Relaxed surfaces of Cu2AsNaSe4 (I-42m)

Miller indices refer to the conventional cell with roughly a = 6.1 Å, c = 10.0 Å. A slab's termination, or an adsorbate's site, needn't be the most stable one. Unless it was free, the lattice is the bulk crystal's, which may come from another functional.

A (101) slab (6 As, 12 Cu, 6 Na and 24 Se atoms), relaxed in r2SCAN+rVV10:
48
Lattice="6.0813 0 0 0 11.7192 0 0 0 30.4154" pbc="T T F"
Se 4.567 2.306 8.207
Na 5.29 5.222 8.209
Se 1.311 7.877 8.266
Se 4.56 10.322 9.342
Cu 5.775 0.604 9.361
Se 1.673 4.502 9.488
Cu 2.726 6.584 9.638
As 3.087 2.638 9.962
As 6.038 8.593 10.006
Se 1.766 0.696 10.421
Se 4.744 6.677 10.752
Cu 3.228 10.645 11.286
Cu 0.141 4.775 11.353
Se 1.273 9.29 11.847
Se 4.388 3.245 11.859
Na 0.205 1.353 12.729
Na 3.131 7.552 13.019
Se 1.57 5.116 13.266
Se 4.545 10.854 13.276
Cu 2.99 3.294 13.815
Cu 6.061 9.113 13.877
Se 1.873 1.529 14.977
Se 4.981 7.385 15.105
As 0.223 5.408 15.208
As 3.205 11.267 15.208
Se 4.981 3.431 15.31
Se 1.873 9.287 15.439
Cu 6.061 1.703 16.538
Cu 2.99 7.521 16.601
Se 1.57 5.699 17.149
Se 4.545 11.681 17.14
Na 3.131 3.264 17.396
Na 0.205 9.463 17.687
Se 1.273 1.525 18.568
Se 4.388 7.571 18.556
Cu 3.228 0.17 19.129
Cu 0.141 6.04 19.062
Se 4.744 4.139 19.663
Se 1.766 10.119 19.994
As 6.038 2.223 20.41
As 3.087 8.178 20.454
Cu 2.726 4.232 20.778
Se 1.673 6.313 20.927
Se 4.56 0.494 21.074
Cu 5.775 10.211 21.054
Se 1.311 2.938 22.149
Na 5.29 5.594 22.207
Se 4.567 8.51 22.209

A (101) slab (8 As, 16 Cu, 8 Na and 32 Se atoms), relaxed in r2SCAN+rVV10:
64
Lattice="6.0813 0 0 0 11.7192 0 0 0 35.6139" pbc="T T F"
Se 4.625 2.353 8.185
Na 5.387 5.271 8.196
Se 1.333 7.883 8.35
Cu 5.775 0.567 9.253
Se 4.554 10.287 9.335
Se 1.686 4.443 9.556
Cu 2.732 6.523 9.659
As 3.142 2.602 9.955
As 6.013 8.561 10.072
Se 1.818 0.636 10.23
Se 4.742 6.602 10.771
Cu 3.227 10.637 11.267
Cu 0.098 4.655 11.394
Se 4.424 3.08 11.912
Se 1.204 9.389 11.918
Na 0.051 0.813 12.439
Na 3.026 7.522 12.938
Se 1.533 5.061 13.277
Se 4.353 10.545 13.371
Cu 3.003 3.264 13.858
Cu 0.138 9.073 14.028
Se 1.655 1.453 14.69
Se 4.88 7.319 14.989
As 0.158 5.402 15.187
As 2.994 11.264 15.203
Se 4.898 3.473 15.42
Se 1.69 9.364 15.814
Cu 0.105 1.731 16.485
Cu 3.044 7.516 16.618
Se 4.319 0.257 17.051
Se 1.506 5.746 17.114
Na 3.105 3.398 17.553
Na 0.064 10.122 18.061
Se 4.547 7.773 18.5
Se 1.278 1.543 18.563
Cu 0.004 6.003 18.996
Cu 3.146 0.069 19.129
Se 4.731 4.155 19.8
Se 1.857 10.046 20.193
As 6.035 2.255 20.411
As 3.199 8.117 20.427
Se 1.84 6.2 20.625
Se 4.696 0.347 20.923
Cu 3.179 4.446 21.586
Cu 6.044 10.255 21.756
Se 1.312 2.974 22.242
Se 4.573 8.458 22.337
Na 6.067 5.997 22.676
Na 3.092 0.987 23.175
Se 4.245 4.13 23.696
Se 1.383 10.439 23.701
Cu 3.138 8.864 24.22
Cu 0.186 2.882 24.347
Se 1.701 6.918 24.843
Se 4.859 1.164 25.384
As 2.973 4.958 25.542
As 0.101 10.917 25.659
Cu 5.772 6.996 25.955
Se 4.727 9.076 26.058
Se 1.514 3.232 26.278
Cu 2.735 1.233 26.361
Se 4.374 5.637 27.264
Na 2.346 8.248 27.418
Se 1.584 11.166 27.429

A (102) slab (9 As, 18 Cu, 9 Na and 36 Se atoms), relaxed in r2SCAN+rVV10:
72
Lattice="6.0813 0 0 0 15.7571 0 0 0 30.7988" pbc="T T F"
Se 5.383 8.898 7.102
Se 4.598 0.842 7.7
Se 3.893 5.772 7.718
As 0.226 10.979 7.745
Na 5.705 3.572 8.019
Se 4.607 12.624 8.006
Cu 5.783 6.998 8.35
Cu 5.756 14.638 8.335
Na 2.942 8.453 8.681
Se 1.803 14.441 9.243
As 3.137 0.715 9.493
Se 1.799 2.691 9.709
Cu 3.32 4.622 9.675
Se 1.384 6.205 9.754
Se 1.372 10.669 9.797
Cu 2.992 12.433 9.807
Se 4.448 0.689 11.491
Cu 0.153 2.372 11.479
Se 4.499 8.285 11.45
Na 0.144 14.275 11.546
Se 4.708 4.29 11.581
As 5.908 6.349 11.554
Cu 5.974 10.159 11.676
Se 4.467 12.056 11.662
Se 1.68 9.972 13.277
Cu 3.045 0.206 13.378
Cu 3.108 8.022 13.36
Se 1.514 2.018 13.452
Se 1.125 6.562 13.528
As 3.018 11.933 13.535
Se 1.77 13.949 13.796
Na 2.995 4.477 13.924
Se 4.866 15.564 14.981
Se 4.348 7.276 15.284
As 0.171 1.675 15.399
Cu 6.079 5.565 15.409
Na 5.981 9.553 15.399
Cu 6.079 13.542 15.39
Se 4.348 11.831 15.515
Se 4.866 3.543 15.818
Na 2.995 14.63 16.875
Se 1.77 5.158 17.003
Se 1.514 1.332 17.347
As 3.018 7.174 17.264
Se 1.125 12.545 17.271
Cu 3.045 3.143 17.421
Cu 3.108 11.085 17.439
Se 1.68 9.135 17.522
Se 4.467 7.051 19.137
Cu 5.974 8.948 19.123
As 5.908 12.758 19.245
Se 4.708 14.817 19.218
Cu 0.153 0.978 19.32
Se 4.448 2.661 19.308
Na 0.144 4.832 19.253
Se 4.499 10.822 19.349
Cu 2.992 6.674 20.992
Se 1.372 8.438 21.002
Se 1.384 12.902 21.045
Se 1.799 0.659 21.09
Cu 3.32 14.485 21.123
As 3.137 2.634 21.305
Se 1.803 4.666 21.556
Na 2.942 10.654 22.118
Cu 5.783 12.109 22.449
Cu 5.756 4.469 22.464
Se 4.607 6.482 22.793
Na 5.705 15.535 22.78
Se 4.598 2.508 23.099
As 0.226 8.128 23.053
Se 3.893 13.335 23.081
Se 5.383 10.209 23.697

A (102) slab (9 As, 18 Cu, 9 Na and 36 Se atoms), relaxed in r2SCAN+rVV10:
72
Lattice="6.0813 0 0 0 15.7571 0 0 0 30.7988" pbc="T T F"
Se 5.342 8.981 7.122
Se 4.65 0.937 7.723
As 0.285 11.033 7.716
Se 3.897 5.788 7.758
Se 4.648 12.676 8.015
Na 5.779 3.672 8.073
Cu 5.778 14.706 8.295
Cu 5.783 7.072 8.35
Na 2.943 8.476 8.71
Se 1.851 14.451 9.139
As 3.176 0.715 9.497
Cu 3.292 4.605 9.683
Se 1.374 6.206 9.738
Se 1.809 2.662 9.766
Se 1.365 10.693 9.812
Cu 3.011 12.428 9.773
Na 0.161 14.139 11.389
Se 4.479 0.607 11.502
Cu 0.127 2.331 11.506
As 5.9 6.334 11.55
Se 4.491 8.274 11.462
Se 4.707 4.265 11.571
Cu 5.977 10.143 11.675
Se 4.431 12.005 11.663
Se 1.646 9.963 13.325
Cu 3.05 0.187 13.384
Cu 3.093 8.032 13.365
Se 1.512 2 13.46
Se 1.114 6.549 13.53
As 2.98 11.931 13.536
Se 1.72 13.945 13.727
Na 2.982 4.468 13.893
Se 4.848 15.564 15.009
Se 4.312 7.228 15.279
As 0.158 1.675 15.399
Cu 0.013 5.555 15.419
Na 5.879 9.553 15.399
Cu 0.013 13.551 15.379
Se 4.312 11.879 15.52
Se 4.848 3.543 15.79
Na 2.982 14.639 16.906
Se 1.72 5.162 17.072
Se 1.512 1.35 17.339
As 2.98 7.176 17.263
Se 1.114 12.557 17.269
Cu 3.05 3.163 17.415
Cu 3.093 11.075 17.434
Se 1.646 9.144 17.474
Se 4.431 7.102 19.136
Cu 5.977 8.964 19.124
As 5.9 12.773 19.249
Se 4.707 14.842 19.227
Cu 0.127 1.019 19.292
Se 4.479 2.743 19.297
Se 4.491 10.833 19.337
Na 0.161 4.968 19.41
Se 1.809 0.687 21.033
Cu 3.011 6.679 21.025
Se 1.365 8.414 20.987
Se 1.374 12.9 21.061
Cu 3.292 14.502 21.116
As 3.176 2.635 21.302
Se 1.851 4.656 21.66
Na 2.943 10.631 22.089
Cu 5.783 12.035 22.449
Cu 5.778 4.4 22.504
Na 5.779 15.435 22.726
Se 4.648 6.43 22.784
Se 3.897 13.318 23.041
Se 4.65 2.413 23.076
As 0.285 8.074 23.083
Se 5.342 10.126 23.677

A (103) slab (8 As, 16 Cu, 8 Na and 32 Se atoms), relaxed in r2SCAN+rVV10 with the first 22 atoms held:
64
Lattice="10.8419 0 0 3.4111 11.6746 0 0 0 26.5281" pbc="T T F"
Se 0.696 1.571 11.363
Se 2.402 7.408 11.363
Na 4.02 5.161 11.801
Na 5.725 10.998 11.801
Se 4.888 0.347 12.238
Se 6.593 6.184 12.238
Cu 7.735 4.076 12.532
Cu 9.441 9.913 12.532
Se 10.038 4.796 12.651
Se 11.743 10.633 12.651
As 11.45 2.99 13.264
As 13.156 8.827 13.264
Se 2.771 3.751 13.878
Se 4.477 9.589 13.878
Cu 4.324 1.904 13.996
Cu 6.029 7.742 13.996
Se 6.421 3.066 14.29
Se 8.127 8.903 14.29
Na 8.039 0.819 14.728
Na 9.745 6.656 14.728
Se 10.613 1.842 15.165
Se 12.318 7.679 15.165
Se 2.515 0.953 7.577
As 11.115 1.173 8.099
Se 3.107 6.153 8.061
Se 7.353 5.805 8.504
Se 9.29 11.479 8.592
Cu 6.999 10.856 8.697
Cu 5.102 5.249 8.762
Se 12.144 4.841 9.164
Na 9.415 4.033 9.336
Se 13.999 10.904 9.293
Cu 2.016 2.472 9.394
Cu 3.967 7.662 9.569
Na 11.391 9.672 9.576
Se 4.312 3.196 9.727
Se 5.863 9.092 9.703
As 5.737 1.384 10.291
As 7.409 7.306 10.297
Se 7.872 2.231 10.913
Se 9.599 7.958 10.949
Cu 11.292 6.052 11.017
Cu 9.425 0.392 11.051
Cu 2.375 5.485 15.518
Cu 4.342 11.386 15.479
Se 3.238 0.406 15.615
Se 4.821 6.197 15.566
As 6.257 4.425 16.22
As 8.053 10.26 16.247
Se 8.445 5.156 16.768
Se 10.305 10.954 16.853
Na 4.44 8.63 17
Cu 11.144 8.738 16.95
Na 2.725 2.731 17.125
Cu 9.994 3.316 17.131
Se 13.602 11.011 17.251
Se 11.844 4.951 17.378
Cu 6.923 1.38 17.84
Cu 8.831 7.31 17.753
Se 5.39 3.185 17.991
Se 7.187 8.957 17.976
As 10.786 1.27 18.428
Se 11.002 7.024 18.467
Se 8.782 2.293 18.956

A (213) slab (5 As, 10 Cu, 5 Na and 20 Se atoms), relaxed in r2SCAN+rVV10 with the first 13 atoms held:
40
Lattice="6.6016 0 0 2.8011 13.3067 0 0 0 25.1516" pbc="T T F"
As 3.8 11.707 10.888
Se 3.657 2.788 11.076
Cu 4.3 0.484 11.415
Se 6.513 5.133 11.628
Na 0.999 2.569 11.943
Cu 4.3 4.653 12.47
Se 3.32 6.861 12.511
Se 6.513 8.8 12.555
As 7.601 6.738 12.997
Se 3.657 11.126 13.185
Cu 4.3 8.822 13.524
Se 3.712 0.164 13.736
Na 7.601 10.907 14.051
Se 2.897 1.64 7.613
Se 6.145 3.709 8.161
Na 7.631 12.711 8.208
Se 2.728 5.454 8.379
Cu 0.847 1.869 8.746
Se 6.966 7.835 8.725
As 3.833 3.436 8.787
Cu 7.123 5.575 9.331
Se 2.704 10.13 9.515
Na 4.237 7.579 9.724
Cu 7.135 9.503 10.343
Se 6.494 0.518 10.393
Se 6.161 11.75 10.453
Cu 4.353 12.908 14.612
Se 0.555 1.857 14.687
Se 3.885 3.885 14.728
Cu 1.574 3.906 15.011
As 4.799 1.707 15.194
Se 7.375 6.139 15.333
Se 3.886 8.565 15.848
Cu 8.177 8.25 16.1
Na 4.709 5.965 16.406
Se 7.125 10.169 16.872
Se 3.946 12.279 16.86
Cu 8.206 12.245 17.019
Se 4.387 1.022 17.34
As 4.73 10.129 17.489

A (215) slab (7 As, 14 Cu, 7 Na and 28 Se atoms), relaxed in r2SCAN+rVV10 with the first 20 atoms held:
56
Lattice="10.8419 0 0 -2.3141 10.592 0 0 0 25.7084" pbc="T T F"
Cu 0.304 1.501 11.039
Se 2.573 7.635 11.242
Se 4.107 4.234 11.449
Na 0 8.729 11.443
Cu 2.01 5.365 11.846
As 4.02 2.001 12.249
Se 6.183 1.028 12.34
Se 6.018 8.563 12.353
Cu 3.715 9.229 12.653
Se 8.299 4.771 12.855
Se 9.832 1.37 13.062
Na 5.725 5.865 13.056
Cu 7.735 2.501 13.459
As 7.431 9.729 13.862
Se 0.901 5.7 13.966
Se -1.248 8.756 13.953
Cu 9.441 6.366 14.266
Se 3.182 1.908 14.468
Na 0.609 3.002 14.669
Se 2.402 9.099 14.675
Se 1.823 6.466 7.696
Se -0.231 9.894 7.679
Se 4.914 2.598 7.914
Se 3.464 9.844 8.102
As 0.443 0.833 8.331
Cu -0.023 7.68 8.432
Cu 3.873 0.619 8.593
Na 2.416 3.76 8.58
Se 5.512 6.71 8.913
Se 7.756 3.832 9.033
As 3.333 7.696 8.975
Cu 5.432 4.349 9.415
Na 7.079 1.201 9.621
Se 7.394 10.482 9.71
Se 9.145 7.174 9.935
Cu 6.955 8.104 10.176
As 9.101 4.881 10.602
Se 2.651 0.858 10.731
Se 0.446 3.911 10.704
Cu 0.259 10.283 15.098
As 2.304 6.846 15.519
Se 6.63 2.923 15.583
Se 4.499 5.856 15.66
Cu 4.27 3.443 15.985
Cu 6.253 7.31 16.097
Se 6.52 9.705 16.113
Se 8.267 6.173 16.346
Na 6.115 0.284 16.354
Cu 10.434 0.695 16.857
Se 1.861 0.52 17.244
Se 10.01 3.01 17.197
Na -0.973 8.288 17.183
As 7.828 4.024 17.344
Cu 1.11 4.331 17.51
Se 1.366 6.657 17.651
Se 2.819 2.801 17.751

A (305) slab (16 As, 32 Cu, 16 Na and 64 Se atoms), relaxed in r2SCAN+rVV10 with the first 46 atoms held:
128
Lattice="12.1627 0 0 -3.0407 21.3763 0 0 0 26.2199" pbc="T T F"
Se 4.744 9.001 11.052
Se 10.825 9.001 11.052
Cu 0 3.119 11.329
Cu 6.081 3.119 11.329
Se 4.378 1.416 11.508
Se 10.459 1.416 11.508
Na 3.041 20.572 11.685
Na 9.122 20.572 11.685
Se 1.337 18.352 11.862
Se 7.419 18.352 11.862
Cu 3.041 16.649 12.041
Cu 9.122 16.649 12.041
Se 1.703 10.767 12.317
Se 7.785 10.767 12.317
As 3.041 12.726 12.397
As 9.122 12.726 12.397
Se 1.703 14.685 12.477
Se 7.785 14.685 12.477
Cu 3.041 8.803 12.754
Cu 9.122 8.803 12.754
Se 1.337 7.099 12.933
Se 7.419 7.099 12.933
Na 3.041 4.88 13.11
Na 9.122 4.88 13.11
Se 1.337 2.66 13.287
Se 7.419 2.66 13.287
Cu 3.041 0.956 13.466
Cu 9.122 0.956 13.466
Se -1.337 16.45 13.742
Se 4.744 16.45 13.742
As 0 18.41 13.822
As 6.081 18.41 13.822
Se -1.337 20.369 13.902
Se 4.744 20.369 13.902
Cu 0 14.486 14.179
Cu 6.081 14.486 14.179
Se -1.703 12.783 14.358
Se 4.378 12.783 14.358
Na 0 10.563 14.535
Na 6.081 10.563 14.535
Se 4.378 8.344 14.712
Se 10.459 8.344 14.712
Cu 0 6.64 14.891
Cu 6.081 6.64 14.891
Se 4.744 0.758 15.167
Se 10.825 0.758 15.167
Se 8.245 15.033 7.648
Se 10.568 1.374 7.711
Se 2.154 15.001 7.664
Se 4.607 1.429 7.764
Na 11.511 4.1 8.111
As 3.209 17.075 8.052
As 9.297 17.104 8.053
Se 1.547 18.782 8.213
Se 7.63 18.808 8.219
Cu 2.626 20.834 8.43
Cu 8.733 20.855 8.429
Se 0.85 11.91 8.508
Se 6.902 11.955 8.532
Cu 2.747 13.207 8.996
Cu 8.815 13.242 8.993
Se 1.392 7.027 9.059
Se 7.561 7.1 9.129
Na 2.649 9.79 9.209
Na 8.725 9.864 9.253
Se 7.585 3.165 9.413
Se -1.322 20.674 9.375
Se 4.753 20.661 9.369
As 3.111 1.296 9.488
As 9.108 1.327 9.523
Se 1.64 3.202 9.542
Cu 2.729 5.249 9.821
Cu 8.699 5.156 9.839
Na 0.196 14.754 9.794
Na 6.293 14.784 9.79
Cu -0.101 18.719 9.97
Cu 5.982 18.714 9.972
Se -1.684 16.944 10.115
Se 4.396 16.942 10.114
Cu 0.117 10.935 10.518
Cu 6.179 10.935 10.532
Se -1.636 12.605 10.458
Se 4.467 12.633 10.469
Se 10.803 5.027 10.825
Se 4.779 5.063 10.851
As 0.007 7.05 10.948
As 6.108 7.054 10.942
As 0.008 2.708 15.273
As 6.108 2.706 15.278
Se 4.778 4.696 15.368
Se 10.804 4.732 15.395
Cu 3.139 20.198 15.69
Cu 9.238 20.204 15.7
Se 1.417 18.505 15.754
Se 7.495 18.528 15.758
Se 1.355 14.185 16.106
Se 7.438 14.2 16.106
Cu 9.017 12.422 16.245
Cu 2.946 12.417 16.253
Cu 2.729 4.509 16.399
Cu 8.699 4.603 16.38
Na 3.247 16.355 16.43
Na 9.323 16.378 16.426
Se 1.64 6.556 16.677
As 9.108 8.434 16.697
As 3.111 8.462 16.732
Se 7.586 6.595 16.807
Se 1.72 10.462 16.844
Se 7.792 10.475 16.851
Na -0.394 21.338 17.009
Na 5.687 21.279 16.97
Se 7.559 2.662 17.092
Se 1.395 2.728 17.16
Cu -0.304 17.915 17.225
Cu 5.783 17.908 17.225
Se -2.198 19.217 17.708
Se 3.868 19.189 17.691
Cu -0.388 10.286 17.789
Cu 5.666 10.297 17.792
Se -1.5 12.329 18.001
Se 4.595 12.353 18.008
Na -0.655 5.666 18.108
As 0.16 14.04 18.161
As 6.265 14.052 18.175
Se 4.607 8.325 18.456
Se 10.568 8.392 18.509
Se -0.885 16.116 18.559
Se 5.202 16.121 18.569

A (305) slab (16 As, 32 Cu, 16 Na and 64 Se atoms), relaxed in r2SCAN+rVV10 with the first 46 atoms held:
128
Lattice="12.1627 0 0 -3.0407 21.3763 0 0 0 26.2199" pbc="T T F"
Se 4.744 9.001 11.052
Se 10.825 9.001 11.052
Cu 0 3.119 11.329
Cu 6.081 3.119 11.329
Se 4.378 1.416 11.508
Se 10.459 1.416 11.508
Na 3.041 20.572 11.685
Na 9.122 20.572 11.685
Se 1.337 18.352 11.862
Se 7.419 18.352 11.862
Cu 3.041 16.649 12.041
Cu 9.122 16.649 12.041
Se 1.703 10.767 12.317
Se 7.785 10.767 12.317
As 3.041 12.726 12.397
As 9.122 12.726 12.397
Se 1.703 14.685 12.477
Se 7.785 14.685 12.477
Cu 3.041 8.803 12.754
Cu 9.122 8.803 12.754
Se 1.337 7.099 12.933
Se 7.419 7.099 12.933
Na 3.041 4.88 13.11
Na 9.122 4.88 13.11
Se 1.337 2.66 13.287
Se 7.419 2.66 13.287
Cu 3.041 0.956 13.466
Cu 9.122 0.956 13.466
Se -1.337 16.45 13.742
Se 4.744 16.45 13.742
As 0 18.41 13.822
As 6.081 18.41 13.822
Se -1.337 20.369 13.902
Se 4.744 20.369 13.902
Cu 0 14.486 14.179
Cu 6.081 14.486 14.179
Se -1.703 12.783 14.358
Se 4.378 12.783 14.358
Na 0 10.563 14.535
Na 6.081 10.563 14.535
Se 4.378 8.344 14.712
Se 10.459 8.344 14.712
Cu 0 6.64 14.891
Cu 6.081 6.64 14.891
Se 4.744 0.758 15.167
Se 10.825 0.758 15.167
Se 10.557 1.396 7.708
Se 2.121 15.075 7.698
Se 8.214 15.108 7.691
Se 4.61 1.456 7.768
As 3.278 17.115 7.995
As 9.364 17.149 8.001
Na 11.515 4.106 8.102
Se 1.572 18.799 8.186
Se 7.655 18.83 8.196
Cu 2.629 20.859 8.42
Cu 8.736 20.884 8.418
Se 0.836 11.943 8.552
Se 6.895 11.987 8.576
Cu 2.736 13.253 9
Cu 8.816 13.283 8.993
Se 1.407 7.047 9.06
Se 7.572 7.115 9.13
Na 2.655 9.83 9.206
Na 8.734 9.901 9.251
Se 7.585 3.178 9.418
Se -1.32 20.677 9.366
Se 4.752 20.662 9.371
As 3.108 1.302 9.488
As 9.102 1.331 9.523
Se 1.64 3.215 9.548
Cu 8.705 5.168 9.836
Cu 2.733 5.259 9.818
Na 0.198 14.816 9.82
Na 6.296 14.843 9.82
Cu -0.058 18.709 9.938
Cu 6.021 18.7 9.941
Se -1.691 16.989 10.12
Se 4.384 16.985 10.117
Cu 0.084 10.935 10.545
Se -1.625 12.642 10.452
Se 4.471 12.67 10.46
Cu 6.148 10.939 10.558
Se 10.809 5.034 10.82
Se 4.782 5.068 10.847
As 0.018 7.056 10.942
As 6.116 7.057 10.939
As 0.019 2.702 15.278
As 6.115 2.702 15.281
Se 4.782 4.692 15.373
Se 10.81 4.725 15.4
Cu 3.107 20.196 15.662
Cu 9.206 20.201 15.675
Se 1.428 18.468 15.761
Se 7.499 18.492 15.767
Se 1.345 14.141 16.1
Se 7.429 14.158 16.102
Cu 2.984 12.427 16.284
Cu 9.059 12.436 16.278
Cu 2.733 4.498 16.402
Cu 8.705 4.593 16.384
Na 3.25 16.292 16.4
Na 9.326 16.321 16.399
Se 1.639 6.543 16.672
As 9.103 8.43 16.697
As 3.107 8.455 16.732
Se 7.587 6.583 16.802
Se 7.792 10.474 16.849
Se 1.721 10.459 16.853
Na 5.692 21.24 16.969
Na -0.383 21.299 17.013
Se 7.571 2.646 17.091
Se 1.409 2.708 17.159
Cu -0.303 17.874 17.224
Cu 5.774 17.862 17.223
Se 3.853 19.155 17.647
Se -2.204 19.187 17.666
Cu -0.386 10.262 17.802
Cu 5.67 10.267 17.8
Se -1.474 12.313 18.027
Se 4.618 12.33 18.031
Na -0.652 5.661 18.118
As 0.231 13.998 18.218
As 6.329 14.01 18.226
Se 4.608 8.296 18.452
Se 10.558 8.371 18.512
Se -0.914 16.044 18.519
Se 5.167 16.045 18.533

A (111) slab (12 As, 24 Cu, 12 Na and 48 Se atoms), relaxed in r2SCAN+rVV10 with the first 34 atoms held:
96
Lattice="11.7192 0 0 -5.4077 16.0008 0 0 0 26.6745" pbc="T T F"
Se 3.688 3.168 11.361
Se 6.844 11.168 11.361
Se 5.076 7.243 11.837
Se -3.488 15.244 11.837
Cu 3.719 0.844 12.021
Cu 5.297 4.845 12.021
Cu 6.874 8.845 12.021
Cu -3.267 12.845 12.021
Se -0.532 2.243 12.444
Se 1.236 6.725 12.444
Se 2.624 10.243 12.444
Se 4.392 14.725 12.444
As 0 0 13.009
Na 1.578 4 13.009
As 3.156 8 13.009
Na 4.734 12.001 13.009
Se 9.547 5.479 13.337
Se 0.984 13.48 13.337
Se 7.78 1.554 13.813
Se -0.784 9.554 13.813
Cu 9.578 3.156 13.997
Cu -0.563 7.156 13.997
Cu 1.015 11.156 13.997
Cu 2.593 15.156 13.997
Se 3.94 1.036 14.419
Se 5.328 4.554 14.419
Se 7.095 9.036 14.419
Se -3.236 12.555 14.419
As 5.86 2.311 14.985
Na 7.437 6.312 14.985
As -2.704 10.312 14.985
Na -1.126 14.312 14.985
Se 3.688 7.791 15.313
Se -4.876 15.791 15.313
Se -0.903 14.207 7.487
Se 4.836 2.411 7.661
Se -3.549 10.934 7.671
Cu 4.888 0.193 8.437
Se 2.572 5.461 8.425
Se 4.436 10.278 8.435
Cu -1.98 12.502 8.453
Se 1.188 1.926 8.573
Se 5.84 13.799 8.593
Na -3.419 15.207 8.848
Cu 6.359 3.44 8.946
Se 9.852 0.728 8.979
As 3.018 3.271 9.049
Se 1.525 8.661 8.998
Cu 8.573 9.161 8.987
Na 4.347 7.544 9.072
As 6.261 11.566 9.056
Se -0.645 4.88 9.779
Se 2.414 12.917 9.763
Cu -0.63 2.442 10.022
Cu 1.135 6.56 10.024
Cu 2.634 10.493 10.034
Cu 4.125 14.635 10.029
Se 5.496 0.004 10.682
Se -1.384 12.214 10.691
Se 7.254 4.172 10.849
Se 8.806 8.015 10.88
Na 8.128 1.349 11.033
As 9.192 5.623 11.001
Na -0.279 9.423 10.985
As 0.535 13.652 11.02
Se 1.924 3.852 15.793
Se 4.982 11.915 15.806
Cu 5.281 9.506 15.939
Cu 6.843 13.457 15.936
Cu 2.154 1.439 15.971
Cu 3.743 5.472 15.974
Se 9.923 3.16 16.377
Se -0.252 6.89 16.364
Se 1.457 11.171 16.369
Se 2.849 14.872 16.382
As 0.028 4.596 17.083
As 3.176 12.63 17.244
Se 6.221 2.169 17.34
Cu 7.9 3.914 17.292
Cu -2.245 7.687 17.277
Se -2.175 10.102 17.31
Cu -0.575 11.911 17.265
Cu 0.858 15.747 17.279
Na 10.692 0.415 17.666
Na 2.152 8.398 17.687
Se 7.773 6.197 17.839
Se -0.774 14.157 17.854
Se 1.933 1.031 18.314
Se 3.856 5.926 18.315
Se 5.172 9.22 18.298
Se 6.962 13.725 18.297
Na 3.597 3.203 18.488
Na 7.217 11.015 18.608
As 5.778 7.058 19.057
As -2.843 14.894 19.051
Se 0.422 4.437 19.261

A (001) slab (3 As, 6 Cu, 3 Na and 12 Se atoms), relaxed in r2SCAN+rVV10:
24
Lattice="6.0813 0 0 0 6.0813 0 0 0 29.8467" pbc="T T F"
Se 4.723 1.261 8.44
Se 1.358 4.82 8.44
Cu 0 3.041 8.485
As 0 0 9.888
Na 3.041 3.041 9.948
Se 1.324 1.325 11.354
Se 4.757 4.756 11.354
Cu 3.041 0 12.415
Cu 0 3.041 12.4
Se 4.377 1.705 13.487
Se 1.704 4.376 13.487
Na 0 0 14.923
As 3.041 3.041 14.923
Se 1.704 1.705 16.36
Se 4.377 4.376 16.36
Cu 3.041 0 17.432
Cu 0 3.041 17.446
Se 4.757 1.325 18.492
Se 1.324 4.756 18.492
Na 3.041 3.041 19.898
As 0 0 19.959
Se 1.358 1.261 21.407
Cu 0 3.041 21.362
Se 4.723 4.82 21.407

A (103) slab (8 As, 16 Cu, 8 Na and 32 Se atoms), relaxed in r2SCAN+rVV10:
64
Lattice="6.0813 0 0 0 20.8135 0 0 0 26.5281" pbc="T T F"
As 5.867 20.67 7.6
Se 4.497 1.717 7.837
Se 2.141 11.931 8.37
Se 1.783 16.169 8.519
Se 4.342 5.422 8.563
Cu 2.828 14.091 8.758
Cu 5.626 3.471 8.931
Se 3.997 10.448 9.167
Na 3.192 18.608 9.265
Na 5.443 7.963 9.358
Se 5.081 13.806 9.382
Se 1.184 20.641 9.446
Cu 0.005 11.647 9.551
Cu 3.167 1.355 9.786
Se 1.56 3.123 10.005
As 0.342 15.551 10.234
As 2.887 5.131 10.352
Se 1.672 7.139 10.831
Cu 3.001 9.203 10.97
Se 4.929 17.241 11.024
Cu 0.003 19.332 11.119
Se 1.275 10.806 11.406
Se 4.503 0.334 11.458
Na 3.489 12.647 11.477
Se 1.577 14.802 12.145
Na 5.956 2.694 12.326
Se 4.186 4.847 12.35
Cu 0.053 6.391 12.476
Se 4.743 8.429 12.521
Se 1.811 18.592 12.545
Cu 3.133 16.54 12.6
As 3.059 20.491 13.245
As 0.018 10.22 13.283
Cu 0.093 14.172 13.928
Se 1.702 1.469 14.007
Se 4.851 12.12 13.983
Cu 3.093 3.506 14.052
Se 1.145 5.051 14.178
Na 2.916 7.204 14.202
Se 4.618 15.91 14.383
Se 1.463 9.564 15.07
Na 0.449 18.065 15.051
Se 4.316 19.905 15.122
Cu 3.044 11.379 15.41
Se 1.888 13.471 15.505
Cu 6.042 0.695 15.558
Se 4.712 2.759 15.697
As 5.928 4.767 16.176
As 3.383 15.161 16.294
Se 4.6 6.775 16.523
Cu 0.127 8.543 16.742
Cu 3.045 19.064 16.977
Se 4.225 10.07 17.082
Se 2.041 16.905 17.147
Na 2.402 1.935 17.17
Na 0.151 12.103 17.264
Se 0.957 20.263 17.361
Cu 2.585 6.427 17.597
Cu 5.868 16.62 17.77
Se 1.301 4.476 17.966
Se 4.824 14.543 18.009
Se 5.181 18.78 18.158
Se 1.456 8.181 18.691
As 2.826 10.041 18.928
